Relaxed surfaces of Mg3TaPt12 (P4/mmm)

Miller indices refer to the conventional cell with roughly a = 4.0 Å, c = 15.9 Å. A slab's termination, or an adsorbate's site, needn't be the most stable one. Unless it was free, the lattice is the bulk crystal's, which may come from another functional.

A (114) slab with Mg8Pt24 beyond the crystal's formula (Mg17Pt60Ta3), relaxed in r2SCAN:
80
Lattice="5.5747 0 0 0 19.272 0 0 0 24.0549" pbc="T T F"
Mg 2.787 8.023 7.339
Mg 0 3.185 7.352
Mg 0 12.829 7.4
Mg 2.787 17.654 7.414
Pt 1.379 5.603 7.493
Pt 4.195 5.603 7.493
Pt 0 8.012 7.477
Pt 1.405 0.782 7.556
Pt 4.17 0.782 7.556
Pt 2.787 3.152 7.574
Pt 1.419 10.457 7.562
Pt 4.156 10.457 7.562
Pt 2.787 12.834 7.553
Pt 1.377 15.251 7.556
Pt 4.197 15.251 7.556
Pt 0 17.626 7.561
Ta 0 6.443 9.59
Pt 0 1.613 9.789
Mg 2.787 1.56 9.769
Pt 1.388 4.037 9.798
Pt 4.186 4.037 9.798
Pt 2.787 6.402 9.786
Pt 1.389 8.791 9.766
Pt 4.186 8.791 9.766
Pt 0 11.23 9.794
Mg 2.787 11.246 9.771
Pt 1.391 13.634 9.801
Pt 4.184 13.634 9.801
Mg 0 16.047 9.771
Pt 2.787 16.049 9.799
Pt 1.399 18.451 9.805
Pt 4.176 18.451 9.805
Pt 0 4.798 12.027
Ta 2.787 4.798 12.027
Pt 1.386 7.174 12.001
Pt 4.189 7.174 12.001
Mg 0 9.628 12.021
Pt 2.787 9.6 12.011
Pt 1.397 12.024 12.024
Pt 4.178 12.024 12.024
Pt 0 14.434 12.027
Mg 2.787 14.434 12.027
Pt 1.397 16.845 12.031
Pt 4.178 16.845 12.031
Mg 0 19.241 12.034
Pt 2.787 19.268 12.044
Pt 1.386 2.422 12.054
Pt 4.189 2.422 12.054
Pt 1.399 10.418 14.25
Pt 4.176 10.418 14.25
Pt 1.389 0.806 14.289
Pt 4.186 0.806 14.289
Pt 2.787 3.195 14.269
Pt 1.388 5.56 14.257
Pt 4.186 5.56 14.257
Pt 0 7.983 14.266
Mg 2.787 8.036 14.286
Mg 0 12.822 14.284
Pt 2.787 12.819 14.256
Pt 1.391 15.234 14.253
Pt 4.184 15.234 14.253
Pt 0 17.638 14.261
Mg 2.787 17.623 14.284
Ta 0 3.154 14.465
Pt 2.787 6.445 16.481
Pt 1.405 8.815 16.499
Pt 4.17 8.815 16.499
Pt 0 11.243 16.494
Pt 1.377 13.617 16.498
Pt 4.197 13.617 16.498
Pt 2.787 16.034 16.502
Pt 1.419 18.411 16.493
Pt 4.156 18.411 16.493
Pt 0 1.584 16.577
Pt 1.379 3.994 16.562
Pt 4.195 3.994 16.562
Mg 2.787 11.214 16.64
Mg 2.787 1.573 16.716
Mg 0 6.412 16.703
Mg 0 16.039 16.655

A (114) slab with Mg6Pt26 beyond the crystal's formula (Mg15Pt62Ta3), relaxed in r2SCAN:
80
Lattice="5.5747 0 0 0 19.272 0 0 0 24.0549" pbc="T T F"
Mg 0 3.206 7.335
Pt 2.787 8.03 7.413
Mg 0 12.792 7.402
Mg 2.787 17.644 7.408
Pt 1.402 0.784 7.537
Pt 4.173 0.784 7.537
Pt 1.394 5.649 7.503
Pt 4.181 5.649 7.503
Pt 0 8.017 7.498
Pt 0 17.617 7.548
Pt 2.787 3.162 7.554
Pt 1.432 10.4 7.559
Pt 4.142 10.4 7.559
Pt 2.787 12.804 7.56
Pt 1.376 15.231 7.558
Pt 4.199 15.231 7.558
Ta 0 6.424 9.628
Mg 2.787 1.551 9.734
Pt 0 1.607 9.766
Pt 1.385 4.045 9.775
Pt 4.19 4.045 9.775
Pt 2.787 6.414 9.833
Pt 1.382 8.781 9.813
Pt 4.193 8.781 9.813
Pt 0 11.235 9.767
Mg 2.787 11.246 9.772
Pt 1.389 13.634 9.804
Pt 4.186 13.634 9.804
Mg 0 16.044 9.768
Pt 2.787 16.042 9.798
Pt 1.397 18.441 9.789
Pt 4.177 18.441 9.789
Pt 1.386 2.422 12.012
Pt 4.188 2.422 12.012
Pt 0 4.798 12.027
Ta 2.787 4.798 12.027
Pt 1.386 7.174 12.042
Pt 4.188 7.174 12.042
Mg 0 9.639 12.033
Pt 2.787 9.601 12.04
Pt 1.396 12.023 12.022
Pt 4.179 12.023 12.022
Pt 0 14.434 12.027
Mg 2.787 14.434 12.027
Pt 1.396 16.845 12.032
Pt 4.179 16.845 12.032
Mg 0 19.229 12.021
Pt 2.787 19.267 12.015
Pt 1.382 0.816 14.242
Pt 4.193 0.816 14.242
Pt 2.787 3.183 14.222
Pt 1.385 5.552 14.28
Pt 4.19 5.552 14.28
Pt 0 7.989 14.288
Mg 2.787 8.045 14.321
Pt 1.397 10.427 14.266
Pt 4.177 10.427 14.266
Mg 0 12.824 14.287
Pt 2.787 12.827 14.257
Pt 1.389 15.235 14.251
Pt 4.186 15.235 14.251
Pt 0 17.634 14.288
Mg 2.787 17.622 14.283
Ta 0 3.173 14.427
Pt 2.787 6.435 16.5
Pt 1.402 8.812 16.518
Pt 4.173 8.812 16.518
Pt 0 11.252 16.507
Pt 1.376 13.638 16.497
Pt 4.199 13.638 16.497
Pt 2.787 16.065 16.494
Pt 1.432 18.469 16.496
Pt 4.142 18.469 16.496
Pt 0 1.579 16.557
Pt 2.787 1.566 16.642
Pt 1.394 3.948 16.552
Pt 4.181 3.948 16.552
Mg 2.787 11.225 16.647
Mg 0 6.39 16.72
Mg 0 16.077 16.652

A (114) slab with Mg6Pt24 beyond the crystal's formula (Mg15Pt60Ta3), relaxed in r2SCAN:
78
Lattice="5.5747 0 0 0 19.272 0 0 0 24.0549" pbc="T T F"
Mg 0 3.195 7.343
Mg 0 12.803 7.42
Mg 2.787 17.656 7.412
Pt 1.374 5.594 7.525
Pt 4.201 5.594 7.525
Pt 1.405 0.785 7.554
Pt 4.169 0.785 7.554
Pt 2.787 3.16 7.56
Pt 0 8.021 7.558
Pt 1.419 10.451 7.594
Pt 4.156 10.451 7.594
Pt 2.787 12.823 7.563
Pt 1.38 15.244 7.559
Pt 4.194 15.244 7.559
Pt 0 17.622 7.562
Ta 0 6.438 9.633
Pt 0 1.615 9.784
Mg 2.787 1.557 9.756
Pt 1.391 4.038 9.799
Pt 4.184 4.038 9.799
Pt 2.787 6.414 9.783
Pt 1.393 8.782 9.776
Pt 4.181 8.782 9.776
Pt 0 11.225 9.803
Mg 2.787 11.252 9.782
Pt 1.39 13.64 9.808
Pt 4.185 13.64 9.808
Mg 0 16.052 9.769
Pt 2.787 16.052 9.803
Pt 1.4 18.454 9.806
Pt 4.175 18.454 9.806
Pt 2.787 0.002 12.05
Pt 1.39 2.428 12.044
Pt 4.185 2.428 12.044
Pt 0 4.798 12.027
Ta 2.787 4.798 12.027
Pt 1.39 7.169 12.011
Pt 4.185 7.169 12.011
Mg 0 9.62 12.02
Pt 2.787 9.594 12.005
Pt 1.395 12.018 12.022
Pt 4.18 12.018 12.022
Pt 0 14.434 12.027
Mg 2.787 14.434 12.027
Pt 1.395 16.85 12.033
Pt 4.18 16.85 12.033
Mg 0 19.248 12.035
Pt 1.4 10.414 14.249
Pt 4.175 10.414 14.249
Pt 1.39 15.228 14.246
Pt 4.185 15.228 14.246
Pt 1.393 0.814 14.279
Pt 4.181 0.814 14.279
Pt 2.787 3.183 14.272
Pt 1.391 5.559 14.255
Pt 4.184 5.559 14.255
Pt 0 7.981 14.271
Mg 2.787 8.04 14.299
Mg 0 12.817 14.286
Pt 2.787 12.817 14.252
Pt 0 17.644 14.251
Mg 2.787 17.617 14.273
Ta 0 3.158 14.422
Pt 0 1.575 16.496
Pt 1.374 4.003 16.53
Pt 4.201 4.003 16.53
Pt 2.787 6.437 16.494
Pt 1.405 8.812 16.501
Pt 4.169 8.812 16.501
Pt 0 11.247 16.493
Pt 1.38 13.625 16.496
Pt 4.194 13.625 16.496
Pt 2.787 16.045 16.492
Pt 1.419 18.418 16.461
Pt 4.156 18.418 16.461
Mg 2.787 11.213 16.643
Mg 0 16.066 16.634
Mg 0 6.401 16.712

A (114) slab with Pt30Ta2 beyond the crystal's formula (Mg9Pt66Ta5), relaxed in r2SCAN:
80
Lattice="5.5747 0 0 0 19.272 0 0 0 24.0549" pbc="T T F"
Pt 1.378 5.648 7.436
Pt 4.197 5.648 7.436
Pt 0 7.993 7.386
Pt 1.397 0.764 7.548
Pt 4.178 0.764 7.548
Pt 0 3.129 7.452
Pt 2.787 3.183 7.544
Pt 1.409 10.428 7.465
Pt 4.166 10.428 7.465
Pt 2.787 12.837 7.515
Pt 0 12.878 7.467
Pt 1.389 15.269 7.534
Pt 4.186 15.269 7.534
Pt 0 17.644 7.545
Pt 2.787 17.654 7.487
Ta 2.787 8.084 7.597
Ta 0 6.422 9.575
Pt 2.787 6.396 9.716
Pt 1.38 8.803 9.714
Pt 4.195 8.803 9.714
Mg 2.787 11.255 9.724
Pt 0 1.614 9.827
Mg 2.787 1.563 9.757
Pt 1.381 4.038 9.808
Pt 4.194 4.038 9.808
Pt 0 11.234 9.783
Pt 1.387 13.634 9.791
Pt 4.187 13.634 9.791
Mg 0 16.045 9.755
Pt 2.787 16.045 9.81
Pt 1.4 18.446 9.817
Pt 4.175 18.446 9.817
Pt 0 4.798 12.027
Ta 2.787 4.798 12.027
Pt 1.384 7.18 11.954
Pt 4.191 7.18 11.954
Pt 2.787 9.603 12.002
Pt 1.398 12.032 12.019
Pt 4.177 12.032 12.019
Pt 0 14.434 12.027
Mg 2.787 14.434 12.027
Pt 1.398 16.837 12.036
Pt 4.177 16.837 12.036
Mg 0 19.208 12.005
Pt 1.384 2.417 12.101
Pt 4.191 2.417 12.101
Mg 0 9.66 12.05
Pt 2.787 19.266 12.053
Pt 1.381 5.559 14.247
Pt 4.194 5.559 14.247
Pt 0 7.983 14.227
Pt 1.4 10.423 14.238
Pt 4.175 10.423 14.238
Pt 2.787 12.824 14.245
Pt 1.38 0.794 14.341
Pt 4.195 0.794 14.341
Pt 2.787 3.2 14.339
Mg 2.787 8.034 14.298
Mg 0 12.823 14.299
Pt 1.387 15.235 14.264
Pt 4.187 15.235 14.264
Pt 0 17.634 14.272
Mg 2.787 17.614 14.331
Ta 0 3.175 14.48
Ta 2.787 1.512 16.458
Pt 2.787 6.414 16.511
Pt 1.397 8.833 16.507
Pt 4.178 8.833 16.507
Pt 0 11.224 16.51
Pt 1.389 13.599 16.521
Pt 4.186 13.599 16.521
Pt 2.787 16.031 16.54
Pt 1.378 3.949 16.619
Pt 4.197 3.949 16.619
Pt 0 6.468 16.603
Pt 2.787 11.215 16.568
Pt 0 15.99 16.588
Pt 1.409 18.441 16.59
Pt 4.166 18.441 16.59
Pt 0 1.604 16.669
